Relaxed structures from a DFT study of these cases:
- perovskite SrTiO3 with 2 Sn for Ti in 8 formula units; one quasi-random cell, stress-free
- perovskite SrSnO3; stress-free

They can include metastable forms, forms that only their symmetry keeps from distorting, and reference structures, such as a clean host or a free molecule. Many lattices were held, and may come from another functional. Learned potentials proposed many of the starting structures, and made any amorphous part.

A crystal, started in the perovskite structure (SnSr4Ti3O12), loosely relaxed in PBEsol with the lattice free:
{"group": "C2", "cell": {"a": 11.157, "b": 11.104, "c": 7.836, "beta": 90.02}, "sites": [["O", "4c", 0.0084, 0.7424, 0.25], ["O", "4c", 0.0429, 0.2428, 0.25], ["O", "4c", 0.1239, 0.8671, 0.5107], ["O", "4c", 0.1241, 0.8668, 0.993], ["O", "4c", 0.1248, 0.6185, 0.9894], ["O", "4c", 0.1251, 0.6188, 0.5071], ["O", "4c", 0.128, 0.1138, 0.5426], ["O", "4c", 0.1281, 0.1138, 0.9634], ["O", "4c", 0.1287, 0.3728, 0.9571], ["O", "4c", 0.1287, 0.3729, 0.5368], ["O", "4c", 0.2278, 0.0065, 0.2546], ["O", "4c", 0.2285, 0.4799, 0.2454], ["Sn", "2a", 0, 0.2445, 0], ["Sn", "2b", 0, 0.2436, 0.5], ["Sr", "4c", 0.0001, 0.9907, 0.7515], ["Sr", "4c", 0.0004, 0.5001, 0.7485], ["Sr", "4c", 0.2375, 0.7451, 0.7503], ["Sr", "4c", 0.2421, 0.7456, 0.2503], ["Ti", "2a", 0, 0.7477, 0], ["Ti", "2b", 0, 0.7484, 0.5], ["Ti", "4c", 0.2468, 0.4958, 0.0082], ["Ti", "4c", 0.2489, 0.4968, 0.5083]]}

A crystal, started in the perovskite structure (SnSr4Ti3O12), relaxed in r2SCAN+rVV10 with the lattice free:
{"group": "Cmc2_1", "cell": {"a": 11.106, "b": 11.153, "c": 7.863}, "sites": [["O", "4a", 0, 0.0069, 0.4962], ["O", "4a", 0, 0.4617, 0.9969], ["O", "8b", 0.1241, 0.1247, 0.7535], ["O", "8b", 0.1244, 0.1242, 0.2393], ["O", "8b", 0.1291, 0.3716, 0.7095], ["O", "8b", 0.1292, 0.372, 0.2808], ["O", "8b", 0.2374, 0.2696, 0.9938], ["Sn", "4a", 0, 0.4996, 0.7473], ["Sr", "4a", 0, 0.2394, 0.0034], ["Sr", "4a", 0, 0.2425, 0.5008], ["Sr", "8b", 0.2456, 0.0002, 0.0018], ["Ti", "4a", 0, 0.0001, 0.753], ["Ti", "8b", 0.2492, 0.2508, 0.7585]]}

A crystal, started in the perovskite structure (SnSr4Ti3O12), relaxed in LDA with the lattice free:
{"group": "Cmc2_1", "cell": {"a": 10.994, "b": 11.059, "c": 7.757}, "sites": [["O", "4a", 0, 0.0085, 0.4975], ["O", "4a", 0, 0.456, 0.9972], ["O", "8b", 0.1241, 0.1247, 0.7561], ["O", "8b", 0.1244, 0.1243, 0.2382], ["O", "8b", 0.1295, 0.3714, 0.705], ["O", "8b", 0.1295, 0.3719, 0.2868], ["O", "8b", 0.2362, 0.2723, 0.9956], ["Sn", "4a", 0, 0.4996, 0.7474], ["Sr", "4a", 0, 0.237, 0.0019], ["Sr", "4a", 0, 0.2418, 0.5], ["Sr", "8b", 0.245, 0.0001, 0.0008], ["Ti", "4a", 0, 0.0001, 0.7508], ["Ti", "8b", 0.2494, 0.2506, 0.7561]]}

A crystal, started in the perovskite structure (SnSr4Ti3O12), loosely relaxed in PBEsol with the lattice free:
{"group": "Cc", "cell": {"a": 11.096, "b": 11.149, "c": 7.855, "beta": 90.0}, "sites": [["O", "4a", 0.0134, 0.2284, 0.4947], ["O", "4a", 0.1195, 0.128, 0.2063], ["O", "4a", 0.1215, 0.1295, 0.7857], ["O", "4a", 0.1249, 0.377, 0.7386], ["O", "4a", 0.1272, 0.3746, 0.2557], ["O", "4a", 0.2503, 0.0425, 0.4979], ["O", "4a", 0.2504, 0.4919, 0.9973], ["O", "4a", 0.3737, 0.3745, 0.7388], ["O", "4a", 0.3752, 0.376, 0.256], ["O", "4a", 0.3783, 0.1295, 0.2062], ["O", "4a", 0.3806, 0.1267, 0.7853], ["O", "4a", 0.4863, 0.2281, 0.4946], ["Sn", "4a", 0.2494, 0.0005, 0.2483], ["Sr", "4a", 0.003, 0.4999, 0.504], ["Sr", "4a", 0.2482, 0.2579, 0.0023], ["Sr", "4a", 0.2485, 0.2624, 0.505], ["Sr", "4a", 0.4935, 0.4994, 0.503], ["Ti", "4a", 0.2465, 0.4998, 0.2546], ["Ti", "4a", 0.4969, 0.2506, 0.2604], ["Ti", "4a", 0.4986, 0.2524, 0.7605]]}
